Relaxed structures from a DFT study of Mn at the coincidence interface of Mo(110) with Ti-terminated TiN(111)

They can include metastable forms and reference structures, such as a clean host or a free molecule. Learned potentials proposed many of the starting structures, and made any amorphous part.

A periodic cell (MnMo83N39Ti52, net moment 2.7 μB), relaxed in r2SCAN with the first 40 atoms held:
175
Lattice="7.2762 2.5725 0 -1.819 12.8626 0 1.4082 1.3979 23.1221" pbc="T T T"
N 3.259 3.461 18.85
N 6.189 3.461 18.849
N 0.016 13.747 18.849
N 1.681 6.017 18.855
N 4.643 6.024 18.851
N 7.595 6.029 18.851
N 3.031 8.578 18.867
N 5.992 8.583 18.862
N 7.358 11.148 18.868
N 1.496 11.155 18.86
N 4.421 11.15 18.865
N 2.935 13.741 18.851
N 5.852 13.734 18.855
Ti 1.846 2.611 20.042
Ti 4.768 2.605 20.049
Ti 3.209 5.189 20.025
Ti 6.176 5.189 20.032
Ti 1.546 7.737 20.031
Ti 4.521 7.745 20.024
Ti 7.502 7.755 20.022
Ti 2.92 10.304 20.05
Ti 5.861 10.306 20.041
Ti -0.001 10.304 20.053
Ti 1.472 12.885 20.053
Ti 4.369 12.88 20.054
Ti 5.852 15.462 20.052
Mo 3.229 3.897 22.427
Mo 5.931 3.897 22.409
Mo 2.426 6.517 22.389
Mo 5.132 6.501 22.402
Mo 7.82 6.482 22.423
Mo 1.534 9.121 22.399
Mo 4.26 9.118 22.399
Mo 6.982 9.105 22.392
Mo 0.562 11.66 22.371
Mo 3.323 11.675 22.378
Mo 6.073 11.687 22.39
Mo -0.437 14.193 22.389
Mo 2.311 14.204 22.375
Mo 5.072 14.217 22.37
Mo 0.955 1.244 1.498
Mo 0.058 3.825 1.524
Mo 2.778 3.822 1.52
Mo 5.502 3.821 1.505
Mo 1.897 6.396 1.509
Mo 4.616 6.398 1.525
Mo 0.981 8.976 1.476
Mo 3.715 8.974 1.482
Mo 6.447 8.971 1.495
Mo 0.054 11.544 1.468
Mo 2.786 11.548 1.468
Mo 5.521 11.55 1.468
Mo 1.867 14.108 1.485
Mo 4.597 14.112 1.476
Mo 1.882 2.538 3.725
Mo 4.608 2.537 3.724
Mo 0.971 5.113 3.729
Mo 3.703 5.111 3.73
Mo 6.433 5.109 3.731
Mo 0.063 7.686 3.709
Mo 2.788 7.688 3.72
Mo 5.517 7.687 3.722
Mo -0.846 10.258 3.706
Mo 1.885 10.259 3.705
Mo 4.613 10.258 3.708
Mo 0.968 12.83 3.71
Mo 3.7 12.83 3.705
Mo 5.515 15.403 3.713
Mo 0.972 8.977 5.938
Mo 3.706 8.976 5.946
Mo 0.066 11.548 5.947
Mo 2.793 11.55 5.939
Mo 5.522 11.547 5.935
Mo 0.982 1.25 5.969
Mo 0.061 3.828 5.96
Mo 2.79 3.828 5.965
Mo 5.523 3.827 5.966
Mo 1.884 6.403 5.953
Mo 4.61 6.402 5.959
Mo 6.428 8.979 5.957
Mo 1.887 14.12 5.953
Mo 4.617 14.119 5.95
Mo 0.052 7.687 8.147
Mo 1.891 10.258 8.147
Mo 3.737 12.858 8.144
Mo 1.888 2.542 8.191
Mo 4.626 2.545 8.193
Mo 0.96 5.11 8.187
Mo 3.697 5.11 8.194
Mo 6.432 5.11 8.196
Mo 2.775 7.689 8.165
Mo 5.506 7.687 8.176
Mo -0.826 10.262 8.162
Mo 4.588 10.281 8.175
Mo 1.017 12.826 8.199
Mo 5.541 15.414 8.19
Mo 1.025 1.261 10.409
Mo 2.773 3.816 10.407
Mo 5.543 3.83 10.413
Mo 1.817 6.363 10.382
Mo 4.555 6.36 10.39
Mo 7.296 6.375 10.4
Mo 3.667 8.932 10.393
Mo 0.963 9.004 10.391
Mo 6.378 8.951 10.389
Mo 0.121 11.586 10.373
Mn 2.822 11.605 10.354
Mo 5.554 11.56 10.375
Mo 4.683 14.127 10.389
Mo 1.951 14.167 10.388
Ti 1.807 2.598 12.727
Ti 4.704 2.59 12.723
Ti 0.345 5.177 12.734
Ti 3.273 5.176 12.728
Ti 6.185 5.173 12.728
Ti 4.671 7.746 12.745
Ti 3.016 10.286 12.736
Ti 1.414 12.876 12.708
Ti 4.368 12.874 12.75
Ti 5.785 15.455 12.734
Ti 1.702 7.741 12.753
Ti 0.034 10.291 12.761
Ti 5.995 10.305 12.76
N 3.256 1.733 13.924
N 1.776 4.326 13.917
N 4.697 4.319 13.922
N 7.614 4.314 13.929
N 0.223 6.899 13.916
N 3.178 6.904 13.911
N 6.121 6.903 13.914
N 1.577 9.463 13.921
N 4.53 9.468 13.917
N 0.01 12.021 13.93
N 2.942 12.021 13.902
N 5.891 12.026 13.937
N 4.359 14.593 13.931
Ti 3.224 3.461 15.127
Ti 6.147 3.455 15.127
Ti 1.702 6.043 15.132
Ti 4.638 6.041 15.13
Ti 7.571 6.038 15.129
Ti 0.138 8.605 15.138
Ti 3.085 8.61 15.135
Ti 6.034 8.615 15.134
Ti 1.519 11.172 15.122
Ti 4.457 11.172 15.129
Ti -0.018 13.742 15.122
Ti 2.91 13.734 15.117
Ti 5.848 13.739 15.132
N 1.792 2.597 16.384
N 4.719 2.595 16.387
N 3.198 5.168 16.382
N 6.136 5.169 16.382
N 1.629 7.741 16.391
N 4.581 7.741 16.385
N 7.528 7.741 16.382
N 0.068 10.311 16.396
N 3.006 10.312 16.394
N 5.954 10.313 16.393
N 1.477 12.883 16.392
N 4.406 12.883 16.394
N 5.827 15.457 16.391
Ti 1.748 4.311 17.647
Ti 3.122 6.874 17.641
Ti 6.075 6.879 17.644
Ti 1.562 9.438 17.648
Ti 4.502 9.437 17.645
Ti 7.448 9.44 17.644
Ti 2.974 12.016 17.65
Ti 5.903 12.011 17.65
Ti 4.693 4.314 17.652
Ti 7.632 4.314 17.654
Ti 0.048 12.02 17.652
Ti 1.47 14.602 17.653
Ti 4.397 14.597 17.654

A periodic cell (MnMo83N39Ti52, net moment 2.8 μB), relaxed in r2SCAN with the first 40 atoms held:
175
Lattice="7.2762 2.5725 0 -1.819 12.8626 0 1.4082 1.3979 23.1221" pbc="T T T"
N 3.259 3.461 18.85
N 6.189 3.461 18.849
N 0.016 13.747 18.849
N 1.681 6.017 18.855
N 4.643 6.024 18.851
N 7.595 6.029 18.851
N 3.031 8.578 18.867
N 5.992 8.583 18.862
N 7.358 11.148 18.868
N 1.496 11.155 18.86
N 4.421 11.15 18.865
N 2.935 13.741 18.851
N 5.852 13.734 18.855
Ti 1.846 2.611 20.042
Ti 4.768 2.605 20.049
Ti 3.209 5.189 20.025
Ti 6.176 5.189 20.032
Ti 1.546 7.737 20.031
Ti 4.521 7.745 20.024
Ti 7.502 7.755 20.022
Ti 2.92 10.304 20.05
Ti 5.861 10.306 20.041
Ti -0.001 10.304 20.053
Ti 1.472 12.885 20.053
Ti 4.369 12.88 20.054
Ti 5.852 15.462 20.052
Mo 3.229 3.897 22.427
Mo 5.931 3.897 22.409
Mo 2.426 6.517 22.389
Mo 5.132 6.501 22.402
Mo 7.82 6.482 22.423
Mo 1.534 9.121 22.399
Mo 4.26 9.118 22.399
Mo 6.982 9.105 22.392
Mo 0.562 11.66 22.371
Mo 3.323 11.675 22.378
Mo 6.073 11.687 22.39
Mo -0.437 14.193 22.389
Mo 2.311 14.204 22.375
Mo 5.072 14.217 22.37
Mo 0.95 1.244 1.496
Mo 0.051 3.823 1.527
Mo 2.77 3.822 1.517
Mo 5.495 3.818 1.508
Mo 1.889 6.397 1.512
Mo 4.609 6.397 1.521
Mo 0.975 8.975 1.474
Mo 3.709 8.973 1.483
Mo 6.441 8.969 1.494
Mo 0.047 11.543 1.469
Mo 2.78 11.548 1.466
Mo 5.515 11.549 1.471
Mo 1.861 14.107 1.486
Mo 4.592 14.111 1.473
Mo 1.871 2.535 3.729
Mo 4.597 2.539 3.719
Mo 0.96 5.113 3.727
Mo 3.692 5.11 3.731
Mo 6.42 5.111 3.727
Mo 0.05 7.687 3.714
Mo 2.777 7.687 3.717
Mo 5.504 7.687 3.725
Mo -0.858 10.258 3.703
Mo 1.873 10.257 3.704
Mo 4.601 10.257 3.704
Mo 0.957 12.829 3.709
Mo 3.686 12.829 3.707
Mo 5.502 15.401 3.715
Mo 0.958 8.977 5.942
Mo 6.415 8.975 5.949
Mo 0.049 11.548 5.942
Mo 2.777 11.545 5.935
Mo 5.5 11.548 5.937
Mo 0.957 1.256 5.957
Mo 0.043 3.827 5.962
Mo 2.774 3.826 5.965
Mo 5.508 3.821 5.972
Mo 1.865 6.401 5.954
Mo 4.592 6.4 5.956
Mo 3.68 8.978 5.953
Mo 1.871 14.117 5.955
Mo 4.598 14.118 5.95
Mo 4.584 10.259 8.143
Mo 0.985 12.858 8.147
Mo 1.87 2.54 8.195
Mo 4.605 2.548 8.194
Mo 0.941 5.11 8.188
Mo 3.675 5.109 8.193
Mo 6.408 5.111 8.191
Mo 0.029 7.689 8.154
Mo 2.754 7.689 8.165
Mo 5.482 7.685 8.179
Mo -0.857 10.256 8.15
Mo 1.844 10.283 8.179
Mo 3.698 12.835 8.17
Mo 5.537 15.396 8.206
Mo 0.99 1.291 10.396
Mo 2.758 3.815 10.409
Mo 5.513 3.821 10.411
Mo 1.798 6.355 10.385
Mo 4.527 6.365 10.391
Mo 7.271 6.375 10.399
Mo 0.921 8.946 10.394
Mo 6.343 8.94 10.385
Mo 3.629 8.961 10.397
Mn 0.08 11.611 10.356
Mo 2.82 11.569 10.368
Mo 5.509 11.59 10.376
Mo 1.913 14.113 10.401
Mo 4.647 14.158 10.382
Ti 1.806 2.591 12.721
Ti 4.704 2.593 12.729
Ti 0.35 5.173 12.732
Ti 3.275 5.173 12.729
Ti 6.183 5.171 12.726
Ti 4.681 7.744 12.743
Ti 0.062 10.28 12.737
Ti 1.444 12.876 12.746
Ti 4.368 12.867 12.748
Ti 5.783 15.45 12.709
Ti 1.716 7.74 12.754
Ti 3.036 10.294 12.767
Ti 6.015 10.303 12.756
N 3.262 1.731 13.928
N 1.778 4.322 13.918
N 4.699 4.317 13.924
N 7.617 4.309 13.921
N 0.233 6.899 13.914
N 3.186 6.901 13.913
N 6.127 6.9 13.914
N 1.582 9.46 13.926
N 4.548 9.465 13.923
N 0.014 12.017 13.903
N 2.956 12.022 13.938
N 5.909 12.029 13.923
N 4.364 14.593 13.928
Ti 3.224 3.456 15.126
Ti 6.155 3.454 15.122
Ti 1.706 6.04 15.133
Ti 4.643 6.039 15.131
Ti 7.575 6.035 15.128
Ti 0.143 8.604 15.136
Ti 3.094 8.609 15.139
Ti 6.041 8.614 15.135
Ti 1.519 11.169 15.128
Ti 4.472 11.173 15.136
Ti -0.015 13.736 15.117
Ti 2.92 13.738 15.13
Ti 5.861 13.742 15.119
N 1.794 2.595 16.384
N 4.723 2.596 16.387
N 3.201 5.167 16.381
N 6.139 5.168 16.382
N 1.634 7.739 16.39
N 4.584 7.739 16.386
N 7.534 7.738 16.383
N 0.07 10.311 16.396
N 3.013 10.312 16.396
N 5.961 10.312 16.394
N 1.48 12.883 16.392
N 4.413 12.884 16.395
N 5.83 15.456 16.39
Ti 1.749 4.311 17.648
Ti 3.124 6.873 17.643
Ti 6.076 6.878 17.643
Ti 1.564 9.437 17.647
Ti 4.505 9.436 17.646
Ti 7.45 9.44 17.643
Ti 5.906 12.013 17.649
Ti 4.694 4.313 17.651
Ti 7.633 4.313 17.652
Ti 0.049 12.02 17.651
Ti 2.975 12.015 17.651
Ti 1.47 14.602 17.655
Ti 4.399 14.597 17.653

A periodic cell (MnMo83N39Ti52, net moment 2.6 μB), relaxed in r2SCAN with the first 40 atoms held:
175
Lattice="7.2762 2.5725 0 -1.819 12.8626 0 1.4082 1.3979 23.1221" pbc="T T T"
N 3.259 3.461 18.85
N 6.189 3.461 18.849
N 0.016 13.747 18.849
N 1.681 6.017 18.855
N 4.643 6.024 18.851
N 7.595 6.029 18.851
N 3.031 8.578 18.867
N 5.992 8.583 18.862
N 7.358 11.148 18.868
N 1.496 11.155 18.86
N 4.421 11.15 18.865
N 2.935 13.741 18.851
N 5.852 13.734 18.855
Ti 1.846 2.611 20.042
Ti 4.768 2.605 20.049
Ti 3.209 5.189 20.025
Ti 6.176 5.189 20.032
Ti 1.546 7.737 20.031
Ti 4.521 7.745 20.024
Ti 7.502 7.755 20.022
Ti 2.92 10.304 20.05
Ti 5.861 10.306 20.041
Ti -0.001 10.304 20.053
Ti 1.472 12.885 20.053
Ti 4.369 12.88 20.054
Ti 5.852 15.462 20.052
Mo 3.229 3.897 22.427
Mo 5.931 3.897 22.409
Mo 2.426 6.517 22.389
Mo 5.132 6.501 22.402
Mo 7.82 6.482 22.423
Mo 1.534 9.121 22.399
Mo 4.26 9.118 22.399
Mo 6.982 9.105 22.392
Mo 0.562 11.66 22.371
Mo 3.323 11.675 22.378
Mo 6.073 11.687 22.39
Mo -0.437 14.193 22.389
Mo 2.311 14.204 22.375
Mo 5.072 14.217 22.37
Mo 0.961 1.246 1.495
Mo 0.064 3.825 1.528
Mo 2.784 3.823 1.517
Mo 5.509 3.82 1.508
Mo 1.903 6.397 1.51
Mo 4.623 6.397 1.522
Mo 0.986 8.977 1.473
Mo 3.721 8.974 1.484
Mo 6.452 8.972 1.494
Mo 0.059 11.545 1.47
Mo 2.793 11.548 1.466
Mo 5.528 11.55 1.47
Mo 1.872 14.108 1.487
Mo 4.603 14.112 1.475
Mo 1.894 2.537 3.728
Mo 4.617 2.539 3.72
Mo 0.982 5.113 3.726
Mo 3.713 5.111 3.731
Mo 6.443 5.11 3.731
Mo 0.075 7.687 3.713
Mo 2.8 7.686 3.715
Mo 5.527 7.688 3.724
Mo -0.834 10.258 3.703
Mo 1.895 10.259 3.706
Mo 4.624 10.26 3.708
Mo 0.979 12.831 3.708
Mo 3.71 12.831 3.705
Mo 5.526 15.401 3.718
Mo 0.992 8.976 5.938
Mo 3.719 8.976 5.941
Mo 6.452 8.976 5.95
Mo 0.084 11.548 5.945
Mo 2.809 11.55 5.942
Mo 5.537 11.55 5.936
Mo 4.631 14.12 5.949
Mo 0.994 1.255 5.963
Mo 0.078 3.83 5.963
Mo 2.807 3.829 5.963
Mo 5.537 3.828 5.966
Mo 1.896 6.406 5.96
Mo 4.627 6.403 5.958
Mo 1.91 14.114 5.963
Mo -0.794 10.281 8.142
Mo 4.633 10.259 8.145
Mo 1.911 2.54 8.197
Mo 4.641 2.545 8.19
Mo 0.984 5.112 8.184
Mo 3.716 5.109 8.194
Mo 6.451 5.111 8.197
Mo 0.054 7.706 8.175
Mo 2.798 7.688 8.157
Mo 5.523 7.688 8.177
Mo 1.919 10.262 8.152
Mo 1.016 12.843 8.181
Mo 3.768 12.827 8.188
Mo 5.559 15.412 8.187
Mo 1.05 1.272 10.412
Mo 2.795 3.815 10.409
Mo 5.556 3.83 10.412
Mo 1.851 6.375 10.383
Mo 4.571 6.367 10.387
Mo 7.319 6.371 10.399
Mo 6.415 8.922 10.384
Mo 1.016 8.976 10.385
Mo 3.704 8.994 10.398
Mo 0.156 11.562 10.373
Mo 2.849 11.581 10.367
Mn 5.552 11.588 10.36
Mo 1.986 14.136 10.404
Mo 4.719 14.177 10.374
Ti 1.81 2.599 12.728
Ti 4.704 2.597 12.729
Ti 0.338 5.175 12.735
Ti 3.27 5.179 12.729
Ti 6.185 5.175 12.728
Ti 4.66 7.747 12.744
Ti 5.979 10.294 12.734
Ti 1.42 12.88 12.74
Ti 4.336 12.876 12.714
Ti 5.785 15.452 12.725
Ti 1.684 7.742 12.754
Ti 0.034 10.3 12.755
Ti 2.991 10.292 12.77
N 3.254 1.738 13.932
N 1.771 4.33 13.917
N 4.695 4.322 13.922
N 7.614 4.315 13.927
N 0.205 6.903 13.908
N 3.17 6.904 13.914
N 6.115 6.905 13.912
N 1.56 9.459 13.935
N 4.527 9.469 13.916
N 0.005 12.021 13.932
N 2.938 12.024 13.93
N 5.879 12.027 13.901
N 4.354 14.592 13.925
Ti 3.22 3.464 15.128
Ti 6.147 3.459 15.126
Ti 1.694 6.045 15.131
Ti 4.635 6.043 15.13
Ti 7.568 6.039 15.128
Ti 0.123 8.605 15.129
Ti 3.082 8.61 15.139
Ti 6.027 8.615 15.133
Ti 1.508 11.169 15.135
Ti 4.458 11.175 15.126
Ti -0.025 13.742 15.128
Ti 2.908 13.74 15.123
Ti 5.84 13.734 15.118
N 1.79 2.598 16.384
N 4.718 2.597 16.387
N 3.194 5.171 16.381
N 6.134 5.17 16.382
N 1.623 7.741 16.389
N 4.576 7.741 16.387
N 7.526 7.742 16.382
N 0.061 10.311 16.396
N 3.005 10.312 16.396
N 5.949 10.313 16.391
N 1.475 12.884 16.394
N 4.404 12.882 16.394
N 5.824 15.457 16.39
Ti 1.747 4.311 17.648
Ti 3.12 6.873 17.642
Ti 6.073 6.879 17.642
Ti 1.56 9.436 17.648
Ti 4.5 9.438 17.647
Ti 7.446 9.441 17.642
Ti 5.902 12.012 17.648
Ti 4.692 4.314 17.651
Ti 7.63 4.315 17.654
Ti 0.045 12.02 17.653
Ti 2.972 12.016 17.651
Ti 1.469 14.603 17.655
Ti 4.397 14.598 17.652

A periodic cell (MnMo83N39Ti52, net moment 2.8 μB), relaxed in r2SCAN with the first 40 atoms held:
175
Lattice="7.2762 2.5725 0 -1.819 12.8626 0 1.4082 1.3979 23.1221" pbc="T T T"
N 3.259 3.461 18.85
N 6.189 3.461 18.849
N 0.016 13.747 18.849
N 1.681 6.017 18.855
N 4.643 6.024 18.851
N 7.595 6.029 18.851
N 3.031 8.578 18.867
N 5.992 8.583 18.862
N 7.358 11.148 18.868
N 1.496 11.155 18.86
N 4.421 11.15 18.865
N 2.935 13.741 18.851
N 5.852 13.734 18.855
Ti 1.846 2.611 20.042
Ti 4.768 2.605 20.049
Ti 3.209 5.189 20.025
Ti 6.176 5.189 20.032
Ti 1.546 7.737 20.031
Ti 4.521 7.745 20.024
Ti 7.502 7.755 20.022
Ti 2.92 10.304 20.05
Ti 5.861 10.306 20.041
Ti -0.001 10.304 20.053
Ti 1.472 12.885 20.053
Ti 4.369 12.88 20.054
Ti 5.852 15.462 20.052
Mo 3.229 3.897 22.427
Mo 5.931 3.897 22.409
Mo 2.426 6.517 22.389
Mo 5.132 6.501 22.402
Mo 7.82 6.482 22.423
Mo 1.534 9.121 22.399
Mo 4.26 9.118 22.399
Mo 6.982 9.105 22.392
Mo 0.562 11.66 22.371
Mo 3.323 11.675 22.378
Mo 6.073 11.687 22.39
Mo -0.437 14.193 22.389
Mo 2.311 14.204 22.375
Mo 5.072 14.217 22.37
Mo 0.957 1.243 1.497
Mo 0.056 3.822 1.524
Mo 2.777 3.82 1.52
Mo 5.503 3.818 1.506
Mo 1.897 6.392 1.51
Mo 4.617 6.395 1.523
Mo 0.982 8.972 1.475
Mo 3.716 8.97 1.482
Mo 6.448 8.967 1.497
Mo 0.053 11.541 1.468
Mo 2.788 11.544 1.469
Mo 5.523 11.547 1.468
Mo 1.868 14.105 1.483
Mo 4.597 14.11 1.477
Mo 1.881 2.531 3.724
Mo 4.607 2.535 3.723
Mo 0.973 5.108 3.733
Mo 3.702 5.106 3.733
Mo 6.432 5.105 3.731
Mo 0.065 7.682 3.709
Mo 2.791 7.682 3.718
Mo 5.519 7.68 3.725
Mo -0.843 10.252 3.701
Mo 1.886 10.252 3.702
Mo 4.615 10.252 3.709
Mo 0.967 12.825 3.708
Mo 3.7 12.824 3.702
Mo 5.515 15.395 3.711
Mo 0.981 8.96 5.947
Mo 3.703 8.963 5.944
Mo 6.435 8.964 5.948
Mo 0.068 11.541 5.94
Mo 2.792 11.541 5.938
Mo 5.521 11.538 5.937
Mo 4.62 14.114 5.947
Mo 0.977 1.256 5.966
Mo 0.066 3.822 5.965
Mo 2.794 3.823 5.967
Mo 5.528 3.82 5.961
Mo 1.88 6.396 5.952
Mo 4.61 6.392 5.957
Mo 1.891 14.113 5.954
Mo -0.825 10.257 8.15
Mo 1.894 10.251 8.143
Mo 4.61 10.252 8.14
Mo 1.894 2.529 8.198
Mo 4.627 2.538 8.19
Mo 0.962 5.105 8.194
Mo 3.685 5.088 8.17
Mo 6.414 5.115 8.216
Mo 0.052 7.68 8.152
Mo 2.798 7.658 8.203
Mo 5.509 7.683 8.177
Mo 0.993 12.834 8.172
Mo 3.721 12.832 8.162
Mo 5.542 15.401 8.179
Mo 1.044 1.279 10.41
Mo 5.566 3.808 10.403
Mo 2.814 3.854 10.412
Mn 4.582 6.327 10.409
Mo 1.793 6.361 10.393
Mo 7.326 6.361 10.395
Mo 6.328 8.887 10.387
Mo 0.92 8.951 10.396
Mo 3.622 8.963 10.402
Mo 5.511 11.546 10.369
Mo 0.14 11.577 10.363
Mo 2.828 11.578 10.357
Mo 1.965 14.147 10.4
Mo 4.707 14.149 10.381
Ti 1.813 2.6 12.725
Ti 4.71 2.6 12.722
Ti 0.338 5.18 12.735
Ti 3.26 5.182 12.742
Ti 6.183 5.18 12.711
Ti 4.653 7.758 12.732
Ti 1.422 12.876 12.733
Ti 4.355 12.869 12.742
Ti 5.788 15.453 12.729
Ti 1.696 7.751 12.764
Ti 0.035 10.295 12.754
Ti 3.011 10.299 12.756
Ti 6.002 10.306 12.752
N 3.257 1.74 13.927
N 1.775 4.329 13.915
N 4.697 4.323 13.921
N 7.613 4.32 13.921
N 0.222 6.901 13.915
N 3.175 6.909 13.908
N 6.117 6.909 13.905
N 1.57 9.464 13.93
N 4.535 9.464 13.916
N 0.008 12.022 13.931
N 2.943 12.024 13.93
N 5.888 12.025 13.928
N 4.358 14.596 13.93
Ti 3.221 3.463 15.128
Ti 6.147 3.461 15.123
Ti 1.702 6.045 15.131
Ti 4.639 6.047 15.123
Ti 7.571 6.041 15.124
Ti 0.134 8.605 15.14
Ti 3.087 8.608 15.136
Ti 6.034 8.617 15.131
Ti 1.512 11.17 15.131
Ti 4.459 11.174 15.134
Ti -0.02 13.743 15.124
Ti 2.91 13.742 15.124
Ti 5.845 13.741 15.127
N 1.791 2.599 16.383
N 4.72 2.598 16.386
N 3.198 5.171 16.381
N 6.135 5.172 16.379
N 1.628 7.741 16.393
N 4.58 7.741 16.385
N 7.528 7.742 16.383
N 0.065 10.312 16.398
N 3.007 10.312 16.397
N 5.953 10.312 16.395
N 1.476 12.885 16.393
N 4.406 12.883 16.396
N 5.826 15.459 16.389
Ti 1.747 4.311 17.647
Ti 4.692 4.314 17.65
Ti 3.121 6.874 17.642
Ti 6.073 6.879 17.642
Ti 1.562 9.439 17.65
Ti 4.502 9.438 17.646
Ti 7.447 9.441 17.644
Ti 7.631 4.316 17.652
Ti 0.047 12.021 17.652
Ti 2.973 12.017 17.652
Ti 5.903 12.012 17.65
Ti 1.469 14.604 17.654
Ti 4.398 14.598 17.653

A periodic cell (MnMo83N39Ti52, net moment 2.8 μB), relaxed in r2SCAN with the first 40 atoms held:
175
Lattice="7.2762 2.5725 0 -1.819 12.8626 0 1.4082 1.3979 23.1221" pbc="T T T"
N 3.259 3.461 18.85
N 6.189 3.461 18.849
N 0.016 13.747 18.849
N 1.681 6.017 18.855
N 4.643 6.024 18.851
N 7.595 6.029 18.851
N 3.031 8.578 18.867
N 5.992 8.583 18.862
N 7.358 11.148 18.868
N 1.496 11.155 18.86
N 4.421 11.15 18.865
N 2.935 13.741 18.851
N 5.852 13.734 18.855
Ti 1.846 2.611 20.042
Ti 4.768 2.605 20.049
Ti 3.209 5.189 20.025
Ti 6.176 5.189 20.032
Ti 1.546 7.737 20.031
Ti 4.521 7.745 20.024
Ti 7.502 7.755 20.022
Ti 2.92 10.304 20.05
Ti 5.861 10.306 20.041
Ti -0.001 10.304 20.053
Ti 1.472 12.885 20.053
Ti 4.369 12.88 20.054
Ti 5.852 15.462 20.052
Mo 3.229 3.897 22.427
Mo 5.931 3.897 22.409
Mo 2.426 6.517 22.389
Mo 5.132 6.501 22.402
Mo 7.82 6.482 22.423
Mo 1.534 9.121 22.399
Mo 4.26 9.118 22.399
Mo 6.982 9.105 22.392
Mo 0.562 11.66 22.371
Mo 3.323 11.675 22.378
Mo 6.073 11.687 22.39
Mo -0.437 14.193 22.389
Mo 2.311 14.204 22.375
Mo 5.072 14.217 22.37
Mo 0.946 1.244 1.497
Mo 0.048 3.824 1.524
Mo 2.767 3.821 1.519
Mo 5.493 3.819 1.506
Mo 1.886 6.396 1.509
Mo 4.606 6.395 1.524
Mo 0.973 8.976 1.475
Mo 3.707 8.972 1.48
Mo 6.437 8.97 1.497
Mo 0.043 11.544 1.468
Mo 2.777 11.547 1.468
Mo 5.513 11.549 1.468
Mo 1.858 14.107 1.483
Mo 4.588 14.111 1.475
Mo 1.866 2.538 3.724
Mo 4.589 2.538 3.72
Mo 0.955 5.112 3.728
Mo 3.685 5.113 3.726
Mo 6.414 5.108 3.732
Mo 0.045 7.687 3.711
Mo 2.77 7.687 3.719
Mo 5.5 7.687 3.722
Mo -0.863 10.257 3.701
Mo 1.867 10.256 3.7
Mo 4.594 10.259 3.709
Mo 0.949 12.829 3.712
Mo 3.681 12.83 3.704
Mo 5.497 15.402 3.715
Mo 0.942 8.98 5.948
Mo 3.678 8.975 5.944
Mo 6.407 8.974 5.949
Mo 0.043 11.544 5.939
Mo 2.763 11.548 5.937
Mo 5.495 11.551 5.938
Mo 4.591 14.12 5.944
Mo 0.951 1.255 5.96
Mo 0.036 3.826 5.961
Mo 2.768 3.821 5.97
Mo 5.492 3.829 5.96
Mo 1.857 6.4 5.951
Mo 4.583 6.399 5.957
Mo 1.861 14.118 5.955
Mo 1.855 10.26 8.144
Mo 4.577 10.263 8.144
Mo 1.861 2.545 8.196
Mo 4.611 2.532 8.21
Mo 0.929 5.11 8.186
Mo 3.662 5.112 8.189
Mo 6.399 5.109 8.194
Mo 0.019 7.691 8.152
Mo 2.741 7.689 8.165
Mo 5.473 7.685 8.179
Mo 0.957 12.838 8.179
Mo 3.679 12.829 8.155
Mo 6.389 12.858 8.186
Mo 5.519 15.429 8.153
Mo 0.963 1.235 10.41
Mo 2.735 3.807 10.409
Mo 5.491 3.85 10.402
Mo 1.781 6.361 10.383
Mo 4.512 6.365 10.388
Mo 7.265 6.373 10.4
Mo 6.336 8.933 10.385
Mo 0.9 8.977 10.398
Mo 3.61 8.955 10.391
Mo 5.485 11.54 10.382
Mo 0.109 11.578 10.373
Mo 2.814 11.612 10.36
Mo 1.899 14.155 10.392
Mn 4.63 14.18 10.365
Ti 1.807 2.595 12.724
Ti 4.702 2.591 12.712
Ti 0.352 5.172 12.732
Ti 3.274 5.173 12.726
Ti 6.181 5.166 12.72
Ti 4.684 7.744 12.74
Ti 1.433 12.873 12.734
Ti 4.386 12.852 12.74
Ti 5.805 15.453 12.745
Ti 1.722 7.738 12.752
Ti 0.074 10.285 12.772
Ti 3.038 10.293 12.753
Ti 6.022 10.303 12.76
N 3.263 1.734 13.926
N 1.779 4.321 13.918
N 4.701 4.314 13.918
N 7.622 4.307 13.924
N 0.238 6.897 13.914
N 3.19 6.9 13.912
N 6.127 6.898 13.913
N 1.59 9.458 13.931
N 4.551 9.465 13.92
N 0.023 12.019 13.937
N 2.965 12.023 13.923
N 5.907 12.024 13.931
N 4.365 14.589 13.905
Ti 6.154 3.448 15.118
Ti 3.23 3.458 15.124
Ti 1.708 6.039 15.133
Ti 4.645 6.037 15.129
Ti 7.574 6.03 15.126
Ti 0.147 8.602 15.141
Ti 3.096 8.609 15.137
Ti 6.044 8.61 15.135
Ti 1.528 11.171 15.133
Ti 4.473 11.171 15.134
Ti -0.008 13.739 15.13
Ti 2.928 13.742 15.116
Ti 5.856 13.738 15.126
N 1.796 2.596 16.384
N 4.723 2.594 16.387
N 3.202 5.166 16.381
N 6.139 5.167 16.381
N 1.636 7.737 16.391
N 4.586 7.737 16.385
N 7.535 7.737 16.382
N 0.074 10.311 16.398
N 3.016 10.311 16.397
N 5.962 10.31 16.396
N 1.484 12.884 16.393
N 4.413 12.883 16.395
N 5.831 15.456 16.389
Ti 1.749 4.31 17.646
Ti 4.695 4.312 17.649
Ti 3.125 6.872 17.642
Ti 6.076 6.879 17.644
Ti 1.566 9.436 17.649
Ti 4.505 9.436 17.646
Ti 7.451 9.44 17.645
Ti 5.907 12.012 17.65
Ti 7.633 4.313 17.654
Ti 0.049 12.019 17.654
Ti 2.976 12.016 17.65
Ti 1.472 14.601 17.654
Ti 4.399 14.598 17.653
